Relaxed surfaces of ZrAu3 (Pmmn)

Miller indices refer to the conventional cell with roughly a = 6.1 Å, b = 4.9 Å, c = 4.8 Å. A slab's termination, or an adsorbate's site, needn't be the most stable one. Unless it was free, the lattice is the bulk crystal's, which may come from another functional.

A (201) slab (24 Au and 8 Zr atoms), relaxed in r2SCAN+rVV10:
32
Lattice="4.816 0 0 0 11.5471 0 0 0 23.659" pbc="T T F"
Au 3.612 10.788 7.537
Au 3.612 7.88 7.621
Au 3.612 5.037 7.674
Zr 3.612 2.137 7.832
Au 1.204 9.368 8.124
Au 1.204 0.719 8.2
Au 1.204 3.609 8.188
Zr 1.204 6.494 8.424
Zr 3.612 9.345 10.012
Au 3.612 0.69 10.228
Au 3.612 3.605 10.241
Au 3.612 6.483 10.252
Zr 1.204 2.17 10.753
Au 1.204 5.079 10.922
Au 1.204 8.02 10.887
Au 1.204 10.815 10.909
Au 3.612 2.307 12.737
Au 3.612 8.118 12.75
Au 3.612 10.913 12.772
Zr 3.612 5.216 12.906
Au 1.204 0.903 13.407
Au 1.204 3.781 13.418
Au 1.204 6.696 13.431
Zr 1.204 9.588 13.647
Zr 3.612 0.892 15.235
Au 3.612 3.777 15.471
Au 3.612 6.666 15.459
Au 3.612 9.565 15.535
Zr 1.204 5.249 15.827
Au 1.204 2.349 15.985
Au 1.204 11.053 16.038
Au 1.204 8.145 16.122

A (001) slab (18 Au and 6 Zr atoms), relaxed in r2SCAN+rVV10:
24
Lattice="4.816 0 0 0 6.1021 0 0 0 28.0886" pbc="T T F"
Au 1.204 3.082 7.544
Au 1.204 6.071 7.544
Au 3.612 1.526 8.159
Zr 3.612 4.577 8.364
Zr 1.204 1.526 9.842
Au 1.204 4.577 10.079
Au 3.612 0.059 10.733
Au 3.612 2.992 10.733
Au 1.204 0.032 12.434
Au 1.204 3.02 12.434
Zr 3.612 4.577 13.212
Au 3.612 1.526 13.266
Au 1.204 4.577 14.823
Zr 1.204 1.526 14.876
Au 3.612 3.083 15.655
Au 3.612 6.071 15.655
Au 1.204 3.11 17.355
Au 1.204 6.043 17.355
Au 3.612 1.526 18.009
Zr 3.612 4.577 18.247
Zr 1.204 1.526 19.725
Au 1.204 4.577 19.93
Au 3.612 0.031 20.544
Au 3.612 3.02 20.544

A (101) slab (18 Au and 6 Zr atoms), relaxed in r2SCAN+rVV10:
24
Lattice="4.816 0 0 0 7.8269 0 0 0 25.7832" pbc="T T F"
Au 3.612 6.453 7.601
Au 1.204 0.141 7.755
Au 3.612 3.735 8.51
Zr 1.204 5.344 8.823
Zr 3.612 0.914 9.331
Au 1.204 2.534 9.434
Au 3.612 6.052 10.473
Au 1.204 7.757 10.671
Au 3.612 3.268 11.322
Au 1.204 4.991 11.637
Au 3.612 0.562 12.266
Zr 1.204 2.264 12.469
Zr 3.612 5.563 13.314
Au 1.204 7.265 13.517
Au 3.612 2.836 14.146
Au 1.204 4.559 14.461
Au 3.612 0.07 15.113
Au 1.204 1.775 15.31
Au 3.612 5.293 16.349
Zr 1.204 6.913 16.452
Zr 3.612 2.483 16.96
Au 1.204 4.092 17.273
Au 3.612 7.686 18.028
Au 1.204 1.374 18.183

A (010) slab (18 Au and 6 Zr atoms), relaxed in r2SCAN+rVV10:
24
Lattice="4.9015 0 0 0 6.1021 0 0 0 27.0401" pbc="T T F"
Au 4.11 0.005 7.437
Au 4.11 3.046 7.437
Au 1.664 4.577 7.492
Zr 1.698 1.526 7.627
Zr 3.236 4.577 9.835
Au 0.805 0.014 9.927
Au 0.805 3.037 9.927
Au 3.241 1.526 9.95
Zr 1.64 1.526 12.319
Au 4.083 3.087 12.314
Au 1.663 4.577 12.324
Au 4.083 6.066 12.314
Au 0.818 0.036 14.726
Au 3.239 1.526 14.716
Au 0.818 3.015 14.726
Zr 3.262 4.577 14.721
Au 4.097 3.065 17.113
Au 1.66 4.577 17.09
Au 4.097 6.088 17.113
Zr 1.665 1.526 17.205
Zr 3.203 4.577 19.413
Au 3.237 1.526 19.548
Au 0.791 3.056 19.603
Au 0.791 6.097 19.603
